Relaxed structures: F-43m ZnS(111)A on R-3m La2GeI2(0001)

4 cells of ZnS(111)A on 3 of La2GeI2(0001), with [1-10] along [10-10]; the film is strained by +2.1% and +2.1% in the plane and −1.2% along its normal. The learned potential PET-MAD placed the film on the substrate, for up to three pairs of terminations. DFT then relaxed up to 6 Å on each side of the interface, with the rest of the substrate held and the rest of the film rigid, and the same atoms of each slab alone.

The interface (9 Ge, 18 I, 18 La, 32 S and 32 Zn atoms), relaxed in r2SCAN+rVV10:
109
Lattice="0 7.7546 0 -6.7157 -3.8773 0 0 0 67.2" pbc="T T F"
I -4.478 0.007 6.593
I -0.001 0.007 6.593
I -2.24 3.884 6.593
La -4.479 -2.584 8.668
La -2.24 1.294 8.668
La -0.002 5.171 8.668
Ge -2.24 -1.289 10.338
Ge -4.479 2.588 10.338
Ge -0.002 2.588 10.338
La -4.477 0 12.027
La 0 0 12.027
La -2.239 3.877 12.027
I -4.477 -2.585 14.089
I -2.239 1.292 14.089
I 0 5.17 14.089
I -2.239 -1.292 17.429
I -4.477 2.585 17.429
I 0 2.585 17.429
La -4.477 0 19.491
La 0 0 19.491
La -2.239 3.877 19.491
Ge -4.477 -2.585 21.167
Ge -2.239 1.292 21.167
Ge 0 5.17 21.167
La -2.239 -1.292 22.842
La -4.477 2.585 22.842
La 0 2.585 22.842
I -4.477 0 24.904
I 0 0 24.904
I -2.239 3.877 24.904
I -4.477 -2.585 28.244
I -2.239 1.292 28.244
I 0 5.17 28.244
La -2.239 -1.292 30.306
La -4.477 2.585 30.306
La 0 2.585 30.306
Ge -2.238 3.878 31.808
Ge -6.715 -3.876 32.06
Ge -4.476 0 32.06
La -2.234 1.497 33.672
La -4.3 5.064 33.672
La -0.175 5.072 33.672
S -2.228 3.881 35.487
I -6.075 -1.625 35.94
I -2.241 -0.574 35.94
I -5.078 2.219 35.932
Zn -2.22 3.883 37.811
Zn -5.631 -1.937 38.529
Zn -2.183 -0.037 38.529
Zn -5.553 1.997 38.527
S -4.373 3.943 39.049
S -1.089 5.72 39.049
S -4.456 0.008 39.132
S -1.191 1.99 39.052
Zn -1.134 1.953 41.387
Zn -4.431 3.914 41.386
Zn -1.084 5.788 41.385
Zn -4.455 0.008 41.453
S -6.696 -0.015 42.146
S -3.354 1.961 42.146
S -6.694 3.885 42.099
S -3.314 5.833 42.145
Zn -6.692 0.008 44.465
Zn -3.334 1.947 44.465
Zn -6.692 3.886 44.465
Zn -3.334 5.824 44.465
S -5.572 -1.93 45.196
S -2.215 0.008 45.196
S -5.572 1.947 45.196
S -2.215 3.886 45.196
Zn -5.572 -1.93 47.527
Zn -2.215 0.008 47.527
Zn -5.572 1.947 47.527
Zn -2.215 3.886 47.527
S -4.453 0.008 48.259
S -1.095 1.947 48.259
S -4.453 3.886 48.259
S -1.095 5.824 48.259
Zn -4.453 0.009 50.59
Zn -1.095 1.947 50.59
Zn -4.453 3.886 50.59
Zn -1.095 5.824 50.59
S -6.692 0.008 51.321
S -3.334 1.947 51.321
S -6.692 3.886 51.321
S -3.334 5.824 51.321
Zn -6.692 0.008 53.652
Zn -3.334 1.947 53.652
Zn -6.692 3.886 53.652
Zn -3.334 5.824 53.652
S -5.572 -1.93 54.383
S -2.215 0.008 54.383
S -5.572 1.947 54.383
S -2.215 3.886 54.383
Zn -5.567 -1.91 56.72
Zn -2.241 0.011 56.72
Zn -5.567 1.928 56.719
Zn -2.221 3.888 56.699
S -4.458 0.01 57.428
S -1.093 1.936 57.453
S -4.476 3.887 57.452
S -1.093 5.84 57.453
Zn -1.34 2.362 59.714
Zn -3.983 3.891 59.715
Zn -1.341 5.419 59.716
Zn -4.458 0.013 59.778
S -3.358 -1.897 60.607
S -6.664 0.013 60.602
S -3.357 1.923 60.606

The strained slab of F-43m ZnS(111)A alone (32 S and 32 Zn atoms), relaxed in r2SCAN+rVV10:
64
Lattice="0 7.7546 0 -6.7157 -3.8773 0 0 0 38.4" pbc="T T F"
S -6.683 0.019 7.254
Zn -5.712 -1.667 8.673
Zn -5.709 1.704 8.676
Zn -1.914 3.894 8.673
S -4.446 3.894 9.131
Zn -2.207 0.016 9.533
S -4.416 0.016 9.722
S -1.103 1.93 9.72
S -1.102 5.858 9.721
Zn -4.447 3.892 11.567
Zn -4.433 0.015 12.037
Zn -1.096 1.942 12.035
Zn -1.096 5.843 12.036
S -3.359 2.01 12.64
S -6.622 3.893 12.64
S -3.36 5.775 12.64
S -6.685 0.015 12.685
Zn -6.687 0.014 14.981
Zn -3.329 1.953 14.981
Zn -6.687 3.891 14.981
Zn -3.329 5.83 14.981
S -5.568 -1.925 15.713
S -2.21 0.014 15.713
S -5.568 1.953 15.713
S -2.21 3.891 15.713
Zn -5.568 -1.925 18.044
Zn -2.21 0.014 18.044
Zn -5.568 1.953 18.044
Zn -2.21 3.891 18.044
S -4.449 0.014 18.775
S -1.091 1.953 18.775
S -4.449 3.891 18.775
S -1.091 5.83 18.775
Zn -4.449 0.014 21.106
Zn -1.091 1.953 21.106
Zn -4.449 3.891 21.106
Zn -1.091 5.83 21.106
S -6.687 0.014 21.837
S -3.329 1.953 21.837
S -6.687 3.891 21.837
S -3.329 5.83 21.837
Zn -6.687 0.014 24.168
Zn -3.329 1.953 24.168
Zn -6.687 3.891 24.168
Zn -3.329 5.83 24.168
S -5.568 -1.925 24.9
S -2.21 0.014 24.9
S -5.568 1.953 24.9
S -2.21 3.891 24.9
Zn -5.562 -1.904 27.236
Zn -2.236 0.017 27.237
Zn -5.562 1.934 27.236
Zn -2.216 3.893 27.215
S -4.454 0.015 27.944
S -1.088 1.941 27.969
S -4.471 3.892 27.969
S -1.088 5.845 27.969
Zn -1.335 2.368 30.231
Zn -3.978 3.896 30.232
Zn -1.336 5.425 30.232
Zn -4.453 0.019 30.294
S -3.353 -1.891 31.123
S -6.659 0.019 31.118
S -3.353 1.928 31.122

The interface (9 Ge, 18 I, 18 La, 32 S and 32 Zn atoms), relaxed in r2SCAN+rVV10:
109
Lattice="0 7.7546 0 -6.7157 -3.8773 0 0 0 69.12" pbc="T T F"
I -4.478 0.007 6.98
I -0.001 0.007 6.98
I -2.24 3.884 6.98
La -4.479 -2.584 9.055
La -2.24 1.294 9.055
La -0.002 5.171 9.055
Ge -2.24 -1.289 10.725
Ge -4.479 2.588 10.725
Ge -0.002 2.588 10.725
La -4.477 0 12.414
La 0 0 12.414
La -2.239 3.877 12.414
I -4.477 -2.585 14.476
I -2.239 1.292 14.476
I 0 5.17 14.476
I -2.239 -1.292 17.816
I -4.477 2.585 17.816
I 0 2.585 17.816
La -4.477 0 19.878
La 0 0 19.878
La -2.239 3.877 19.878
Ge -4.477 -2.585 21.554
Ge -2.239 1.292 21.554
Ge 0 5.17 21.554
La -2.239 -1.292 23.229
La -4.477 2.585 23.229
La 0 2.585 23.229
I -4.477 0 25.291
I 0 0 25.291
I -2.239 3.877 25.291
I -4.477 -2.585 28.631
I -2.239 1.292 28.631
I 0 5.17 28.631
La -2.239 -1.292 30.693
La -4.477 2.585 30.693
La 0 2.585 30.693
Ge -4.481 -0.002 32.371
Ge 0 0 32.37
Ge -2.237 3.877 32.371
La -2.247 1.294 34.046
La -6.712 1.296 34.052
La -4.474 5.163 34.051
I -2.232 -1.284 36.058
I -4.481 2.583 36.119
I -0.009 2.573 36.124
Zn -0.159 2.377 39.421
Zn -3.725 0.313 39.496
Zn -3.738 4.406 39.49
S -5.953 0.543 39.584
S -2.534 2.364 39.617
S -5.97 4.204 39.574
S -2.441 6.232 39.639
Zn -5.915 0.446 41.916
Zn -5.924 4.288 41.909
Zn -2.544 2.364 42.004
Zn -2.547 6.236 41.959
S -4.803 -1.514 42.693
S -1.431 0.422 42.701
S -4.788 2.369 42.694
S -1.426 4.302 42.701
Zn -4.79 -1.513 45.027
Zn -1.432 0.426 45.027
Zn -4.79 2.365 45.027
Zn -1.432 4.303 45.027
S -3.67 0.426 45.758
S -0.313 2.365 45.758
S -3.67 4.303 45.758
S -0.313 6.242 45.758
Zn -3.671 0.426 48.089
Zn -0.313 2.365 48.089
Zn -3.671 4.303 48.089
Zn -0.313 6.242 48.089
S -5.909 0.426 48.82
S -2.551 2.365 48.82
S -5.909 4.303 48.82
S -2.551 6.242 48.82
Zn -5.909 0.426 51.151
Zn -2.551 2.365 51.151
Zn -5.909 4.303 51.151
Zn -2.551 6.242 51.151
S -4.79 -1.513 51.883
S -1.432 0.426 51.883
S -4.79 2.365 51.883
S -1.432 4.303 51.883
Zn -4.79 -1.513 54.214
Zn -1.432 0.426 54.214
Zn -4.79 2.365 54.214
Zn -1.432 4.303 54.214
S -3.67 0.426 54.945
S -0.313 2.365 54.945
S -3.67 4.303 54.945
S -0.313 6.242 54.945
Zn -3.574 0.428 57.269
Zn -0.363 2.281 57.266
Zn -3.674 4.304 57.306
Zn -0.364 6.328 57.267
S -5.91 0.428 57.63
S -2.556 2.372 58.112
S -5.907 4.303 58.113
S -2.557 6.237 58.111
Zn -5.932 0.427 59.795
Zn -6.041 -3.45 60.526
Zn -2.5 -1.405 60.52
Zn -2.5 2.261 60.522
S -4.866 -1.396 61.104
S -4.865 2.249 61.106
S -1.306 4.304 61.105
S -1.443 0.427 61.372
Zn -5.911 0.428 62.149

The strained slab of F-43m ZnS(111)A alone (32 S and 32 Zn atoms), relaxed in r2SCAN+rVV10:
64
Lattice="0 7.7546 0 -6.7157 -3.8773 0 0 0 35.84" pbc="T T F"
Zn -3.738 0.317 6.6
Zn -0.178 2.366 6.601
Zn -3.738 4.419 6.602
S -5.968 0.528 6.689
S -2.551 2.367 6.724
S -5.968 4.202 6.688
S -2.438 6.244 6.691
Zn -5.915 0.436 9.013
Zn -5.916 4.289 9.012
Zn -2.538 6.242 9.014
Zn -2.55 2.364 9.107
S -4.791 -1.515 9.786
S -1.43 0.421 9.793
S -4.793 2.363 9.793
S -1.43 4.306 9.794
Zn -4.791 -1.513 12.117
Zn -1.433 0.426 12.117
Zn -4.791 2.364 12.117
Zn -1.433 4.303 12.117
S -3.672 0.425 12.849
S -0.314 2.364 12.849
S -3.672 4.303 12.849
S -0.314 6.241 12.849
Zn -3.672 0.426 15.18
Zn -0.314 2.364 15.18
Zn -3.672 4.303 15.18
Zn -0.314 6.242 15.18
S -5.91 0.425 15.911
S -2.552 2.364 15.911
S -5.91 4.303 15.911
S -2.552 6.241 15.911
Zn -5.91 0.426 18.242
Zn -2.553 2.364 18.242
Zn -5.91 4.303 18.242
Zn -2.553 6.241 18.242
S -4.791 -1.513 18.974
S -1.433 0.425 18.974
S -4.791 2.364 18.974
S -1.433 4.303 18.974
Zn -4.791 -1.513 21.305
Zn -1.433 0.426 21.305
Zn -4.791 2.364 21.305
Zn -1.433 4.303 21.305
S -3.672 0.425 22.036
S -0.314 2.364 22.036
S -3.672 4.303 22.036
S -0.314 6.241 22.036
Zn -3.575 0.428 24.36
Zn -0.364 2.281 24.357
Zn -3.675 4.303 24.397
Zn -0.365 6.327 24.358
S -5.911 0.427 24.721
S -2.557 2.372 25.203
S -5.909 4.303 25.204
S -2.559 6.236 25.202
Zn -5.933 0.426 26.886
Zn -6.042 -3.451 27.617
Zn -2.501 -1.405 27.611
Zn -2.501 2.26 27.613
S -4.867 -1.397 28.195
S -4.866 2.248 28.197
S -1.307 4.303 28.196
S -1.444 0.427 28.463
Zn -5.912 0.428 29.24
